Relaxed surfaces of Zn27Se26 (F-43m)

Miller indices refer to the conventional cell with roughly a = 16.9 Å. A slab's termination, or an adsorbate's site, needn't be the most stable one. Unless it was free, the lattice is the bulk crystal's, which may come from another functional.

A (110) slab (52 Se and 54 Zn atoms), relaxed in r2SCAN with the first 36 atoms held:
106
Lattice="11.9367 0 0 0 16.881 0 0 0 24.0308" pbc="T T F"
Zn 5.968 7.238 10.732
Se 3.974 0 11.026
Se 7.963 0 11.026
Zn 1.976 1.41 11.029
Zn 5.968 1.398 11.009
Zn 9.96 1.41 11.029
Se 0 5.628 11.022
Se 4.027 5.678 10.997
Se 7.91 5.678 10.997
Zn 1.997 7.03 11.008
Zn 9.939 7.03 11.008
Se 0 11.25 11.027
Se 4.003 11.203 10.973
Se 7.934 11.203 10.973
Zn 5.968 12.646 11.026
Zn 1.991 12.661 11.022
Zn 9.946 12.661 11.022
Se 0 16.864 11.093
Se 5.968 8.423 12.938
Se 5.968 2.809 13.004
Zn 0 4.205 13.005
Zn 3.977 4.22 13.009
Zn 7.959 4.22 13.009
Se 1.994 8.44 13.005
Se 9.942 8.44 13.005
Zn 0 9.839 13.022
Zn 3.992 9.851 13.002
Zn 7.945 9.851 13.002
Se 1.941 14.118 13.034
Se 5.968 14.068 13.009
Se 9.995 14.118 13.034
Zn 3.971 15.471 13.023
Zn 7.966 15.471 13.023
Se 1.966 2.763 13.058
Se 9.971 2.763 13.058
Zn 0 15.678 13.299
Se 0 5.527 6.84
Se 0 11.116 6.832
Se 4.03 10.992 6.911
Se 7.906 10.992 6.911
Se 0 16.782 6.928
Se 3.975 16.784 6.852
Se 7.962 16.784 6.852
Se 4.187 5.897 7.034
Se 7.75 5.897 7.034
Zn 1.998 1.042 7.522
Zn 5.968 1.037 7.482
Zn 9.938 1.042 7.522
Zn 1.997 6.642 7.477
Zn 9.94 6.642 7.477
Zn 2.023 12.172 7.516
Zn 5.968 12.215 7.542
Zn 9.914 12.172 7.516
Zn 5.968 7.24 8.186
Zn 0 4.268 8.93
Zn 4.017 4.358 8.896
Zn 7.92 4.358 8.896
Zn 3.978 15.53 8.936
Zn 7.959 15.53 8.936
Se 2.024 2.884 9.043
Se 5.968 2.859 9.023
Se 9.912 2.884 9.043
Se 1.976 8.465 9.05
Se 9.961 8.465 9.05
Zn 4.059 9.732 8.985
Zn 7.877 9.732 8.985
Zn 0 9.925 8.951
Se 2.007 14.052 9.01
Se 5.968 14.078 9.025
Se 9.93 14.052 9.01
Zn 0 15.485 8.988
Se 3.993 0.025 14.981
Se 7.944 0.025 14.981
Zn 1.909 1.292 15.046
Zn 10.028 1.292 15.046
Se 0 5.638 15.006
Se 3.962 5.611 15.02
Se 7.975 5.611 15.02
Zn 5.968 7.044 15.042
Se 0 11.299 15.008
Se 3.944 11.324 14.988
Se 7.993 11.324 14.988
Zn 5.968 1.484 15.08
Zn 1.991 7.089 15.095
Zn 9.946 7.089 15.095
Zn 5.968 12.709 15.101
Zn 1.951 12.799 15.134
Zn 9.985 12.799 15.134
Zn 0 15.68 15.845
Zn 3.946 3.732 16.515
Zn 7.991 3.732 16.515
Zn 0 3.774 16.488
Zn 0 9.478 16.548
Zn 3.97 9.483 16.509
Zn 7.967 9.483 16.509
Zn 3.971 15.083 16.554
Zn 7.965 15.083 16.554
Se 1.781 14.338 16.997
Se 10.155 14.338 16.997
Se 1.938 2.552 17.12
Se 9.999 2.552 17.12
Se 5.968 8.342 17.103
Se 5.968 2.675 17.198
Se 1.993 8.344 17.179
Se 9.943 8.344 17.179
Se 5.968 13.968 17.191

A (331) slab (78 Se and 81 Zn atoms), relaxed in r2SCAN with the first 53 atoms held:
159
Lattice="11.9367 0 0 5.9683 26.0154 0 0 0 24.9762" pbc="T T F"
Zn 5.968 22.496 10.843
Zn 1.997 5.02 11.184
Zn 9.939 5.02 11.184
Zn 3.991 13.701 11.168
Zn 7.946 13.701 11.168
Zn 11.937 13.694 11.17
Zn 9.939 22.358 11.159
Zn 13.934 22.358 11.159
Zn 5.968 5.285 11.404
Se 4.027 3.706 11.504
Se 7.91 3.706 11.504
Se 11.937 3.652 11.492
Se 5.968 12.316 11.495
Se 9.941 12.327 11.492
Se 13.932 12.327 11.492
Se 7.91 21.039 11.458
Se 11.937 20.996 11.494
Se 15.964 21.039 11.458
Zn 4.267 8.017 12.508
Zn 7.669 8.017 12.508
Zn 11.937 8.213 12.462
Zn 5.968 16.876 12.452
Zn 9.96 16.892 12.468
Zn 13.913 16.892 12.468
Zn 7.945 25.561 12.453
Zn 11.937 25.553 12.475
Zn 15.929 25.561 12.453
Se 5.968 24.156 12.718
Se 2.061 6.863 12.78
Se 9.875 6.863 12.78
Se 3.974 15.519 12.789
Se 7.963 15.519 12.789
Se 9.942 24.189 12.779
Se 13.931 24.189 12.779
Se 11.937 15.518 12.858
Zn 3.974 2.753 13.749
Zn 7.963 2.753 13.749
Zn 11.937 2.738 13.752
Zn 5.968 11.397 13.76
Zn 9.946 11.411 13.754
Zn 13.928 11.411 13.754
Zn 7.959 20.082 13.751
Zn 11.937 20.066 13.751
Zn 15.914 20.082 13.751
Se 4.003 9.981 14.04
Se 7.934 9.981 14.04
Se 1.99 1.369 14.075
Se 5.968 1.376 14.073
Se 9.946 1.369 14.075
Se 11.937 10.038 14.082
Se 5.968 18.707 14.07
Se 9.971 18.674 14.133
Se 13.902 18.674 14.133
Se 3.982 2.528 7.439
Se 7.954 2.528 7.439
Se 11.937 2.516 7.442
Se 5.968 11.228 7.386
Se 9.946 11.22 7.421
Se 13.927 11.22 7.421
Se 11.937 20.029 7.436
Se 7.781 20.333 7.49
Se 16.093 20.333 7.49
Zn 1.984 3.699 7.78
Zn 5.968 3.721 7.804
Zn 9.953 3.699 7.78
Zn 3.981 12.427 7.754
Zn 7.955 12.427 7.754
Zn 11.937 12.421 7.778
Zn 9.928 21.265 7.829
Zn 13.946 21.265 7.829
Zn 5.968 21.81 8.524
Zn 7.184 24.519 8.645
Zn 16.69 24.519 8.645
Se 1.999 5.924 8.748
Se 5.968 5.937 8.733
Se 9.938 5.924 8.748
Se 3.98 14.611 8.766
Se 7.957 14.611 8.766
Se 11.937 14.616 8.792
Se 9.77 23.424 8.828
Se 14.103 23.424 8.828
Zn 11.937 7.135 9.076
Zn 3.993 7.162 9.091
Zn 7.944 7.162 9.091
Zn 5.968 15.9 9.068
Zn 9.94 15.892 9.1
Zn 13.933 15.892 9.1
Zn 11.937 24.437 9.064
Zn 11.937 19.306 9.739
Zn 7.925 19.398 9.693
Zn 15.948 19.398 9.693
Zn 3.942 1.835 9.828
Zn 7.995 1.835 9.828
Zn 9.924 10.535 9.796
Zn 13.949 10.535 9.796
Zn 5.968 10.551 9.761
Zn 11.937 1.807 9.855
Se 1.966 0.402 10.128
Se 9.971 0.402 10.128
Se 5.968 0.513 10.191
Se 3.999 9.193 10.231
Se 7.937 9.193 10.231
Se 11.937 9.198 10.176
Se 5.968 17.913 10.187
Se 9.924 17.922 10.21
Se 13.949 17.922 10.21
Zn 11.937 14.069 14.787
Zn 5.968 23.42 15.105
Zn 1.969 6.059 15.201
Zn 9.968 6.059 15.201
Zn 4.04 14.775 15.164
Zn 7.897 14.775 15.164
Zn 9.945 23.444 15.161
Zn 13.928 23.444 15.161
Se 3.957 4.616 15.324
Se 7.98 4.616 15.324
Se 11.937 4.618 15.307
Se 5.968 13.281 15.318
Se 7.965 21.951 15.298
Se 11.937 21.952 15.274
Se 15.908 21.951 15.298
Se 9.849 13.235 15.403
Se 14.024 13.235 15.403
Zn 5.968 5.857 15.646
Zn 9.429 18.097 16.441
Zn 14.445 18.097 16.441
Zn 1.988 0.356 16.488
Zn 5.968 0.373 16.487
Zn 9.949 0.356 16.488
Zn 11.937 9.014 16.54
Zn 3.955 9.058 16.473
Zn 7.982 9.058 16.473
Zn 5.968 17.793 16.488
Se 5.968 25.033 16.814
Se 1.996 7.729 16.863
Se 9.941 7.729 16.863
Se 5.968 7.798 16.889
Se 4.006 16.362 16.918
Se 7.931 16.362 16.918
Se 9.952 25.055 16.864
Se 13.922 25.055 16.864
Zn 3.96 3.119 17.249
Zn 7.977 3.119 17.249
Zn 11.937 3.152 17.234
Zn 11.937 20.575 17.201
Zn 9.943 11.745 17.344
Zn 13.93 11.745 17.344
Zn 5.968 11.838 17.261
Zn 7.916 20.649 17.285
Zn 15.958 20.649 17.285
Se 1.974 2.222 18.111
Se 5.968 2.249 18.106
Se 9.963 2.222 18.111
Se 4.009 10.897 18.148
Se 7.927 10.897 18.148
Se 9.946 19.651 18.15
Se 13.927 19.651 18.15
Se 11.937 10.881 18.189
Se 5.968 19.616 18.15
